Relaxed surfaces of Zr2MoPd (P4/mmm)

Miller indices refer to the conventional cell with roughly a = 3.4 Å, c = 6.6 Å. A slab's termination, or an adsorbate's site, needn't be the most stable one. Unless it was free, the lattice is the bulk crystal's, which may come from another functional.

A (102) slab (7 Mo, 7 Pd and 14 Zr atoms), relaxed in r2SCAN+rVV10:
28
Lattice="3.3424 0 0 0 9.3704 0 0 0 29.1355" pbc="T T F"
Zr 0 1.016 7.474
Zr 0 5.926 7.606
Mo 1.671 8.223 7.582
Pd 1.671 3.443 7.722
Pd 1.671 1.116 9.807
Zr 0 3.5 9.884
Mo 1.671 5.862 9.863
Zr 0 8.129 9.911
Mo 1.671 3.408 12.2
Zr 0 5.701 12.188
Zr 0 1.114 12.26
Pd 1.671 8.087 12.258
Zr 0 3.323 14.512
Mo 1.671 1.025 14.568
Pd 1.671 5.71 14.568
Zr 0 8.096 14.623
Zr 0 0.935 16.876
Pd 1.671 3.333 16.878
Zr 0 5.719 16.947
Mo 1.671 8.011 16.936
Zr 0 3.291 19.225
Pd 1.671 0.933 19.329
Mo 1.671 5.558 19.273
Zr 0 7.92 19.251
Pd 1.671 7.977 21.413
Zr 0 5.493 21.529
Mo 1.671 3.196 21.553
Zr 0 1.033 21.662

A (001) slab (2 Mo, 2 Pd and 4 Zr atoms), relaxed in r2SCAN+rVV10 with the first 4 atoms held:
8
Lattice="3.3424 0 0 0 3.3424 0 0 0 26.4335" pbc="T T F"
Mo 1.671 1.671 10.783
Zr 0 0 12.367
Pd 1.671 1.671 14.066
Zr 0 0 15.766
Pd 1.671 1.671 7.699
Zr 0 0 9.142
Mo 1.671 1.671 17.383
Zr 0 0 18.899

A (110) slab (7 Mo, 7 Pd and 14 Zr atoms), relaxed in r2SCAN+rVV10:
28
Lattice="4.7269 0 0 0 6.5663 0 0 0 29.1806" pbc="T T F"
Zr 0 1.561 7.519
Zr 0 5.006 7.519
Mo 2.363 0 7.636
Pd 2.363 3.283 7.648
Mo 0 0 9.838
Pd 0 3.283 9.801
Zr 2.363 1.597 9.864
Zr 2.363 4.969 9.864
Mo 2.363 0 12.228
Zr 0 1.589 12.227
Pd 2.363 3.283 12.234
Zr 0 4.977 12.227
Mo 0 0 14.59
Zr 2.363 1.585 14.59
Pd 0 3.283 14.59
Zr 2.363 4.981 14.59
Pd 2.363 3.283 16.947
Mo 2.363 0 16.953
Zr 0 1.589 16.953
Zr 0 4.977 16.953
Mo 0 0 19.342
Zr 2.363 1.597 19.316
Zr 2.363 4.969 19.316
Pd 0 3.283 19.379
Mo 2.363 0 21.545
Pd 2.363 3.283 21.533
Zr 0 1.561 21.662
Zr 0 5.006 21.662

A (112) slab (7 Mo, 7 Pd and 14 Zr atoms), relaxed in r2SCAN+rVV10:
28
Lattice="4.7269 0 0 0 8.0907 0 0 0 28.3596" pbc="T T F"
Zr 0 4.104 7.679
Pd 0 1.406 8.648
Mo 2.363 5.283 8.59
Zr 0 6.654 9.349
Zr 2.363 2.6 9.416
Pd 2.363 7.977 10.31
Mo 0 3.994 10.361
Zr 2.363 5.256 11.267
Zr 0 1.242 11.36
Mo 2.363 2.557 12.245
Pd 0 6.622 12.249
Zr 0 3.86 13.175
Zr 2.363 7.975 13.267
Mo 0 1.187 14.18
Pd 2.363 5.232 14.18
Zr 2.363 2.489 15.093
Zr 0 6.604 15.184
Pd 0 3.842 16.11
Mo 2.363 7.908 16.115
Zr 0 1.132 16.999
Zr 2.363 5.208 17.092
Pd 2.363 2.487 18.05
Mo 0 6.47 17.998
Zr 2.363 7.865 18.943
Zr 0 3.81 19.01
Pd 0 0.968 19.712
Mo 2.363 5.181 19.77
Zr 0 6.36 20.68

A (212) slab (8 Mo, 8 Pd and 16 Zr atoms), relaxed in r2SCAN+rVV10:
32
Lattice="7.3681 0 0 -1.5162 7.3184 0 0 0 24.5706" pbc="T T F"
Zr 4.5 3.911 7.614
Zr 1.294 0.208 7.672
Pd 2.194 5.753 7.746
Mo 6.502 2.18 7.775
Zr 4.448 0.86 8.844
Zr -0.034 4.501 8.841
Pd 2.231 2.654 8.863
Mo 5.184 6.374 8.85
Pd 0.639 6.98 10.224
Zr -0.119 1.524 10.263
Mo 5.104 3.375 10.259
Zr 2.963 5.163 10.251
Mo 5.093 0.278 11.571
Zr 2.934 2.117 11.593
Pd 0.661 3.974 11.576
Zr 5.76 5.782 11.595
Pd 0.642 0.875 12.995
Zr 5.738 2.733 12.977
Mo 3.578 4.572 12.999
Zr 1.395 6.386 12.975
Mo 3.567 1.475 14.312
Zr 1.422 3.325 14.307
Pd -0.852 5.188 14.346
Zr 4.192 7.005 14.32
Zr 1.337 0.349 15.729
Pd 6.44 2.196 15.707
Zr 4.223 3.989 15.727
Mo 1.971 5.794 15.721
Mo 2.17 2.67 16.796
Pd 4.961 6.415 16.825
Zr 0.01 4.641 16.899
Zr 4.171 0.938 16.956

A (103) slab (14 Mo, 14 Pd and 28 Zr atoms), relaxed in r2SCAN+rVV10:
56
Lattice="3.3424 0 0 0 23.9718 0 0 0 27.8177" pbc="T T F"
Pd 1.671 0.613 7.712
Zr 0 2.855 8.076
Zr 0 14.892 8.091
Mo 1.671 5.058 8.504
Mo 1.671 17.019 8.544
Zr 0 7.177 8.798
Zr 0 19.18 8.787
Pd 1.671 21.466 9.434
Pd 1.671 9.452 9.462
Zr 0 11.858 9.75
Zr 0 23.852 9.75
Mo 1.671 2.266 10.25
Mo 1.671 14.223 10.187
Zr 0 4.482 10.776
Zr 0 16.473 10.777
Pd 1.671 6.79 11.134
Pd 1.671 18.81 11.109
Zr 0 9.103 11.631
Zr 0 21.104 11.63
Mo 1.671 11.402 12.002
Mo 1.671 23.38 12.045
Zr 0 13.623 12.437
Zr 0 1.647 12.462
Pd 1.671 15.946 13.048
Pd 1.671 3.964 13.06
Zr 0 6.337 13.547
Zr 0 18.328 13.531
Mo 1.671 8.593 13.909
Mo 1.671 20.579 13.909
Zr 0 10.848 14.271
Zr 0 22.829 14.287
Pd 1.671 1.24 14.77
Pd 1.671 13.221 14.758
Zr 0 3.562 15.381
Zr 0 15.538 15.355
Mo 1.671 5.784 15.816
Mo 1.671 17.778 15.773
Zr 0 8.082 16.187
Zr 0 20.053 16.188
Pd 1.671 10.395 16.684
Pd 1.671 22.347 16.709
Zr 0 0.713 17.041
Zr 0 12.703 17.041
Mo 1.671 2.962 17.63
Mo 1.671 14.919 17.568
Zr 0 5.327 18.068
Zr 0 17.306 18.067
Pd 1.671 7.734 18.356
Pd 1.671 19.691 18.384
Zr 0 10.008 19.019
Zr 0 21.977 19.03
Mo 1.671 0.167 19.273
Mo 1.671 12.127 19.314
Zr 0 2.294 19.727
Zr 0 14.331 19.742
Pd 1.671 16.573 20.105

A (211) slab (16 Mo, 16 Pd and 32 Zr atoms), relaxed in r2SCAN+rVV10:
64
Lattice="7.4739 0 0 1.4948 13.4686 0 0 0 26.6599" pbc="T T F"
Mo 6.872 0.453 7.875
Zr 1.502 2.15 8.015
Zr 6.179 8.971 8.053
Pd 8.274 10.729 8.432
Pd 3.751 3.954 8.458
Zr 3.046 12.571 8.59
Zr 5.994 5.831 8.654
Mo 3.685 0.77 9.024
Mo 8.085 7.519 8.992
Zr 5.955 2.503 9.337
Zr 2.917 9.207 9.335
Pd 0.69 4.3 9.677
Pd 5.181 11.011 9.685
Zr 2.916 6.136 9.952
Zr 7.453 12.853 10.037
Mo 5.221 7.856 10.341
Mo 0.781 1.139 10.474
Zr 3.003 2.865 10.83
Zr 7.493 9.613 10.862
Pd 5.208 4.705 11.138
Pd 2.283 11.411 11.12
Zr 7.463 6.483 11.502
Zr 4.5 13.225 11.495
Mo 2.256 8.21 11.804
Mo 5.225 1.499 11.887
Zr 4.477 9.929 12.232
Zr 7.458 3.216 12.256
Pd 2.27 5.029 12.541
Pd 6.718 11.756 12.633
Zr 7.459 0.104 12.929
Zr 4.466 6.826 12.909
Mo 6.711 8.531 13.307
Mo 2.258 1.853 13.353
Zr 1.51 10.28 13.731
Zr 4.503 3.558 13.751
Pd 3.745 12.096 14.027
Pd 6.699 5.355 14.119
Zr 4.492 0.455 14.428
Zr 1.511 7.168 14.403
Mo 3.744 8.885 14.773
Mo 6.713 2.173 14.856
Zr 1.505 3.901 15.158
Zr 5.964 10.628 15.165
Pd 3.761 5.679 15.522
Pd 8.18 12.442 15.54
Zr 1.476 0.771 15.797
Zr 5.966 7.518 15.83
Mo 8.187 9.244 16.186
Mo 3.748 2.528 16.319
Zr 3.01 11 16.622
Zr 6.053 4.248 16.708
Pd 0.805 6.084 16.983
Pd 5.283 12.841 16.975
Zr 6.051 1.177 17.325
Zr 3.013 7.881 17.323
Mo 5.284 9.614 17.636
Mo 0.884 2.865 17.668
Zr 2.975 4.553 18.006
Zr 7.418 11.282 18.07
Pd 5.218 6.43 18.202
Pd 2.189 13.124 18.228
Zr 2.789 1.413 18.607
Zr 7.467 8.234 18.645
Mo 2.097 9.931 18.785

A (103) slab (7 Mo, 7 Pd and 14 Zr atoms), relaxed in r2SCAN+rVV10 with the first 10 atoms held:
28
Lattice="3.3424 0 0 0 11.9859 0 0 0 27.3117" pbc="T T F"
Zr 0 9.123 11.668
Mo 1.671 11.389 12.078
Zr 0 1.669 12.487
Pd 1.671 3.998 12.993
Zr 0 6.327 13.499
Mo 1.671 8.593 13.909
Zr 0 10.859 14.318
Pd 1.671 1.202 14.824
Zr 0 3.531 15.33
Mo 1.671 5.796 15.74
Pd 1.671 0.586 7.736
Zr 0 2.837 8.071
Mo 1.671 5.064 8.478
Zr 0 7.2 8.784
Pd 1.671 9.483 9.459
Zr 0 11.868 9.785
Mo 1.671 2.268 10.254
Zr 0 4.495 10.732
Pd 1.671 6.82 11.098
Zr 0 8.074 16.161
Pd 1.671 10.379 16.716
Zr 0 0.724 17.074
Mo 1.671 2.979 17.606
Zr 0 5.329 18.01
Pd 1.671 7.735 18.33
Zr 0 10.005 19.029
Mo 1.671 0.196 19.294
Zr 0 2.334 19.725

A (101) slab (5 Mo, 5 Pd and 10 Zr atoms), relaxed in r2SCAN+rVV10 with the first 8 atoms held:
20
Lattice="3.3424 0 0 0 7.3681 0 0 0 29.1228" pbc="T T F"
Pd 1.671 0.652 11.968
Zr 0 5.747 12.687
Mo 1.671 3.577 13.457
Zr 0 1.408 14.228
Pd 1.671 6.503 14.947
Zr 0 4.231 15.665
Mo 1.671 2.061 16.436
Zr 0 7.26 17.207
Mo 1.671 6.509 7.8
Zr 0 4.437 8.264
Pd 1.671 2.219 9.077
Zr 0 7.296 9.69
Mo 1.671 5.095 10.479
Zr 0 2.912 11.231
Pd 1.671 5.045 17.98
Zr 0 2.763 18.587
Mo 1.671 0.54 19.517
Zr 0 5.774 20.247
Pd 1.671 3.502 20.682
Zr 0 1.42 21.459

A (213) slab (18 Mo, 18 Pd and 36 Zr atoms), relaxed in r2SCAN+rVV10:
72
Lattice="8.0907 0 0 2.7616 14.6904 0 0 0 26.1095" pbc="T T F"
Pd 6.86 1.202 7.828
Zr 5.418 3.624 7.943
Zr 6.759 10.97 7.95
Mo 4.347 6.039 8.343
Mo 5.693 13.289 8.305
Zr 1.613 1.276 8.451
Zr 3.013 8.616 8.51
Pd 8.129 3.721 8.917
Pd 9.494 11.08 8.917
Zr 8.263 13.702 9.022
Zr 6.88 6.353 9.066
Mo 4.081 1.556 9.334
Mo 5.451 8.909 9.365
Zr 2.802 4.108 9.571
Zr 4.175 11.456 9.586
Pd 2.884 14.012 9.911
Pd 1.508 6.681 9.988
Zr 6.797 1.804 10.341
Zr 8.138 9.154 10.268
Mo 5.487 4.288 10.609
Mo 6.856 11.626 10.61
Zr 4.248 6.79 10.895
Zr 5.621 14.144 10.858
Pd 1.478 2.021 11.139
Pd 2.844 9.368 11.151
Zr 8.208 4.58 11.55
Zr 9.57 11.919 11.539
Mo 6.898 7.074 11.812
Mo 8.272 14.415 11.81
Zr 4.202 2.238 12.102
Zr 5.59 9.587 12.116
Pd 2.846 4.763 12.417
Pd 4.22 12.121 12.412
Zr 1.488 7.353 12.758
Zr 2.863 14.687 12.751
Mo 6.904 2.505 13.055
Mo 8.285 9.85 13.055
Zr 5.616 5.012 13.359
Zr 6.991 12.347 13.352
Pd 2.871 0.246 13.692
Pd 4.259 7.579 13.698
Zr 1.515 2.771 14.007
Zr 2.889 10.113 13.994
Mo 8.297 5.285 14.3
Mo 9.672 12.625 14.297
Zr 5.6 0.429 14.56
Zr 6.999 7.78 14.57
Pd 4.239 2.988 14.971
Pd 5.635 10.332 14.959
Zr 4.231 12.909 15.215
Zr 2.858 5.555 15.251
Mo 0.23 0.721 15.501
Mo 1.623 8.073 15.499
Zr 7.011 3.205 15.768
Zr 8.432 10.546 15.841
Pd 6.97 13.018 16.121
Pd 5.595 5.688 16.199
Zr 2.915 0.901 16.538
Zr 4.304 8.243 16.524
Mo 3.028 10.79 16.745
Mo 1.636 3.453 16.775
Zr 9.69 13.346 17.044
Zr 8.307 5.997 17.087
Pd 5.679 1.288 17.193
Pd 7.075 8.62 17.192
Zr 5.465 11.083 17.599
Zr 4.104 3.733 17.658
Mo 2.786 6.411 17.804
Mo 4.131 13.66 17.766
Zr 0.299 1.385 18.166
Zr 1.72 8.73 18.159
Pd 6.948 3.807 18.282

A (213) slab (9 Mo, 9 Pd and 18 Zr atoms), relaxed in r2SCAN+rVV10 with the first 14 atoms held:
36
Lattice="7.4739 0 0 -1.4948 7.9515 0 0 0 25.7684" pbc="T T F"
Zr 0 2.907 10.862
Pd 5.232 1.082 11.203
Zr 1.495 7.209 11.544
Mo -0.747 5.479 11.82
Zr 4.484 3.75 12.096
Pd 2.242 1.925 12.438
Zr 0 0.101 12.779
Mo 3.737 6.322 13.055
Zr 1.495 4.593 13.331
Pd 6.726 2.768 13.672
Zr 4.484 0.943 14.013
Mo 0.747 7.165 14.289
Zr 5.979 5.436 14.565
Pd 3.737 3.611 14.906
Pd 5.04 6.518 7.824
Zr 2.938 4.623 7.934
Mo 0.794 3.123 8.332
Zr 5.929 1.353 8.459
Pd 2.331 7.29 8.909
Zr -0.025 5.596 9.035
Mo 5.196 3.725 9.339
Zr 2.938 1.985 9.604
Pd 0.663 0.25 9.921
Zr 4.464 6.361 10.333
Mo 2.255 4.6 10.598
Zr 1.483 1.763 15.224
Mo 6.715 0.087 15.508
Zr 3.009 6.316 15.837
Pd 0.852 4.446 16.108
Zr 6.064 2.693 16.524
Mo 3.781 0.973 16.74
Zr 0.026 7.052 17.051
Pd 5.154 5.34 17.19
Zr 3.052 3.321 17.568
Mo 0.706 1.521 17.792
Zr 6.044 0.058 18.151
